Relaxed surfaces of SiNi3 (Pm-3m)

Miller indices refer to the conventional cell with roughly a = 3.5 Å. A slab's termination, or an adsorbate's site, needn't be the most stable one. Unless it was free, the lattice is the bulk crystal's, which may come from another functional.

A (111) slab (15 Ni and 5 Si atoms), relaxed in r2SCAN:
20
Lattice="4.8995 0 0 2.4498 4.2431 0 0 0 21.9809" pbc="T T F"
Si 0 0 7.003
Ni 3.686 2.128 7.013
Ni 6.113 2.128 7.013
Ni 4.9 4.23 7.013
Ni 1.227 0.708 8.993
Ni 3.673 0.708 8.993
Ni 2.45 2.826 8.993
Si 4.9 2.829 8.978
Si 2.45 1.414 10.99
Ni 4.9 1.414 10.99
Ni 3.675 3.536 10.99
Ni 6.124 3.536 10.99
Si 0 0 13.003
Ni 2.45 0.002 12.988
Ni 1.227 2.12 12.988
Ni 3.673 2.12 12.988
Ni 1.214 0.701 14.968
Ni 3.686 0.701 14.968
Ni 2.45 2.842 14.968
Si 4.9 2.829 14.978

A (111) slab with H added as an adsorbate (1 H, 45 Ni and 15 Si atoms), relaxed in r2SCAN with the first 36 atoms held:
61
Lattice="7.3493 4.2431 0 0 8.4862 0 0 0 21.9809" pbc="T T F"
Si 0 0 5.753
Ni 1.214 2.128 5.763
Ni 3.686 2.128 5.763
Ni 0 4.23 5.763
Si 2.45 4.243 5.753
Ni 4.9 4.23 5.763
Ni 1.236 6.371 5.763
Ni 3.664 6.371 5.763
Ni 6.136 6.371 5.763
Ni 2.45 8.473 5.763
Si 4.9 8.486 5.753
Ni 6.113 10.614 5.763
Ni 1.227 0.708 7.743
Si 0 2.829 7.728
Ni 2.45 2.826 7.743
Si 4.9 2.829 7.728
Ni 1.223 4.952 7.743
Ni 3.677 4.952 7.743
Ni 6.122 4.952 7.743
Ni 0 7.069 7.743
Si 2.45 7.072 7.728
Ni 4.9 7.069 7.743
Ni 3.673 9.195 7.743
Ni 6.127 9.195 7.743
Ni 0 1.414 9.74
Si 2.45 1.414 9.74
Ni 1.225 3.536 9.74
Ni 3.675 3.536 9.74
Ni 6.124 3.536 9.74
Si 0 5.657 9.74
Ni 2.45 5.657 9.74
Si 4.9 5.657 9.74
Ni 1.225 7.779 9.74
Ni 3.675 7.779 9.74
Ni 6.124 7.779 9.74
Ni 4.9 9.901 9.74
Ni 1.224 2.114 11.745
Ni 3.67 2.119 11.728
Ni 0 4.249 11.728
Si 2.45 4.243 11.739
Ni 4.907 4.246 11.745
Ni 1.218 6.37 11.745
Ni 3.68 6.362 11.728
Ni 6.125 6.357 11.745
Ni 2.442 8.489 11.745
Si 4.9 8.486 11.739
Ni 6.131 10.613 11.745
Si 0 0 11.769
Si 0 2.844 13.707
Ni 2.454 2.842 13.707
Si 4.886 2.821 13.707
Ni 1.234 4.94 13.707
Ni 3.661 4.947 13.707
Si 2.463 7.064 13.707
Ni 4.895 7.085 13.707
Ni 3.688 9.19 13.707
Ni 6.115 9.183 13.707
Ni 1.207 0.697 13.766
Ni 6.142 4.94 13.766
Ni 0 7.092 13.766
H 0 0 14.74

A (111) slab with H added as an adsorbate (1 H, 45 Ni and 15 Si atoms), relaxed in r2SCAN with the first 36 atoms held:
61
Lattice="7.3493 4.2431 0 0 8.4862 0 0 0 21.9809" pbc="T T F"
Si 0 0 5.753
Ni 1.214 2.128 5.763
Ni 3.686 2.128 5.763
Ni 0 4.23 5.763
Si 2.45 4.243 5.753
Ni 4.9 4.23 5.763
Ni 1.236 6.371 5.763
Ni 3.664 6.371 5.763
Ni 6.136 6.371 5.763
Ni 2.45 8.473 5.763
Si 4.9 8.486 5.753
Ni 6.113 10.614 5.763
Ni 1.227 0.708 7.743
Si 0 2.829 7.728
Ni 2.45 2.826 7.743
Si 4.9 2.829 7.728
Ni 1.223 4.952 7.743
Ni 3.677 4.952 7.743
Ni 6.122 4.952 7.743
Ni 0 7.069 7.743
Si 2.45 7.072 7.728
Ni 4.9 7.069 7.743
Ni 3.673 9.195 7.743
Ni 6.127 9.195 7.743
Ni 0 1.414 9.74
Si 2.45 1.414 9.74
Ni 1.225 3.536 9.74
Ni 3.675 3.536 9.74
Ni 6.124 3.536 9.74
Si 0 5.657 9.74
Ni 2.45 5.657 9.74
Si 4.9 5.657 9.74
Ni 1.225 7.779 9.74
Ni 3.675 7.779 9.74
Ni 6.124 7.779 9.74
Ni 4.9 9.901 9.74
Ni 1.226 2.119 11.73
Ni 3.671 2.122 11.73
Ni 4.898 4.246 11.73
Ni 3.678 6.365 11.73
Ni 6.123 6.362 11.73
Ni 2.452 8.489 11.73
Ni 0 4.246 11.751
Si 2.446 4.246 11.756
Ni 1.222 6.363 11.751
Si 0 8.481 11.756
Si 4.904 8.489 11.756
Ni 6.127 10.606 11.751
Si 0 2.806 13.725
Ni 2.442 2.843 13.703
Si 4.88 2.84 13.725
Ni 6.132 4.936 13.703
Ni 3.658 4.95 13.703
Si 2.469 7.083 13.725
Ni 4.908 7.086 13.703
Ni 1.217 9.179 13.703
Ni 3.691 9.193 13.703
Ni 1.25 4.936 13.787
Ni 0 7.101 13.787
Ni 6.1 9.179 13.787
H 0 5.657 14.589

A (111) slab with O added as an adsorbate (45 Ni, 1 O and 15 Si atoms), relaxed in r2SCAN with the first 36 atoms held:
61
Lattice="7.3493 4.2431 0 0 8.4862 0 0 0 21.9809" pbc="T T F"
Si 0 0 5.753
Ni 1.214 2.128 5.763
Ni 3.686 2.128 5.763
Ni 0 4.23 5.763
Si 2.45 4.243 5.753
Ni 4.9 4.23 5.763
Ni 1.236 6.371 5.763
Ni 3.664 6.371 5.763
Ni 6.136 6.371 5.763
Ni 2.45 8.473 5.763
Si 4.9 8.486 5.753
Ni 6.113 10.614 5.763
Ni 1.227 0.708 7.743
Si 0 2.829 7.728
Ni 2.45 2.826 7.743
Si 4.9 2.829 7.728
Ni 1.223 4.952 7.743
Ni 3.677 4.952 7.743
Ni 6.122 4.952 7.743
Ni 0 7.069 7.743
Si 2.45 7.072 7.728
Ni 4.9 7.069 7.743
Ni 3.673 9.195 7.743
Ni 6.127 9.195 7.743
Ni 0 1.414 9.74
Si 2.45 1.414 9.74
Ni 1.225 3.536 9.74
Ni 3.675 3.536 9.74
Ni 6.124 3.536 9.74
Si 0 5.657 9.74
Ni 2.45 5.657 9.74
Si 4.9 5.657 9.74
Ni 1.225 7.779 9.74
Ni 3.675 7.779 9.74
Ni 6.124 7.779 9.74
Ni 4.9 9.901 9.74
Si 2.451 4.237 11.738
Ni 0 4.257 11.722
Ni 3.683 6.347 11.713
Ni 1.223 6.365 11.731
Si 4.899 8.48 11.738
Ni 3.666 10.59 11.713
Ni 6.126 10.608 11.731
Si 0 0.014 11.765
Ni 1.208 2.125 11.777
Ni 4.917 4.233 11.753
Ni 6.141 6.368 11.777
Ni 2.432 8.476 11.753
Ni 2.498 2.853 13.685
Ni 1.234 4.923 13.707
Ni 3.643 4.962 13.706
Ni 0 7.042 13.714
Si 2.449 7.049 13.714
Ni 4.852 7.096 13.685
Ni 3.706 9.205 13.706
Ni 6.116 9.166 13.707
Si 4.9 11.293 13.714
Si 0 2.922 13.825
Ni 6.065 4.878 13.765
Ni 1.284 9.121 13.765
O 0 1.586 14.846

A (111) slab with O added as an adsorbate (45 Ni, 1 O and 15 Si atoms), relaxed in r2SCAN with the first 36 atoms held:
61
Lattice="7.3493 4.2431 0 0 8.4862 0 0 0 21.9809" pbc="T T F"
Si 0 0 5.753
Ni 1.214 2.128 5.763
Ni 3.686 2.128 5.763
Ni 0 4.23 5.763
Si 2.45 4.243 5.753
Ni 4.9 4.23 5.763
Ni 1.236 6.371 5.763
Ni 3.664 6.371 5.763
Ni 6.136 6.371 5.763
Ni 2.45 8.473 5.763
Si 4.9 8.486 5.753
Ni 6.113 10.614 5.763
Ni 1.227 0.708 7.743
Si 0 2.829 7.728
Ni 2.45 2.826 7.743
Si 4.9 2.829 7.728
Ni 1.223 4.952 7.743
Ni 3.677 4.952 7.743
Ni 6.122 4.952 7.743
Ni 0 7.069 7.743
Si 2.45 7.072 7.728
Ni 4.9 7.069 7.743
Ni 3.673 9.195 7.743
Ni 6.127 9.195 7.743
Ni 0 1.414 9.74
Si 2.45 1.414 9.74
Ni 1.225 3.536 9.74
Ni 3.675 3.536 9.74
Ni 6.124 3.536 9.74
Si 0 5.657 9.74
Ni 2.45 5.657 9.74
Si 4.9 5.657 9.74
Ni 1.225 7.779 9.74
Ni 3.675 7.779 9.74
Ni 6.124 7.779 9.74
Ni 4.9 9.901 9.74
Ni 1.223 2.12 11.732
Si 2.454 4.241 11.737
Ni 1.219 6.383 11.746
Ni 3.675 6.367 11.732
Ni 6.117 6.358 11.714
Ni 2.452 8.497 11.714
Si 4.912 8.496 11.741
Ni 7.331 8.482 11.746
Si 7.347 12.714 11.741
Ni 4.906 4.234 11.758
Ni 3.686 10.607 11.758
Ni 6.13 10.605 11.758
Si 0.01 2.83 13.712
Ni 2.421 2.828 13.724
Ni 1.276 4.921 13.699
Ni 3.661 4.976 13.724
Ni 6.181 4.989 13.684
Si 2.454 7.062 13.712
Ni 4.921 7.082 13.695
Ni 3.669 9.125 13.684
Ni 1.227 9.169 13.695
Si 4.7 2.944 13.795
Ni 0.055 7.053 13.781
Ni 6.168 9.155 13.781
O 5.864 10.758 14.797
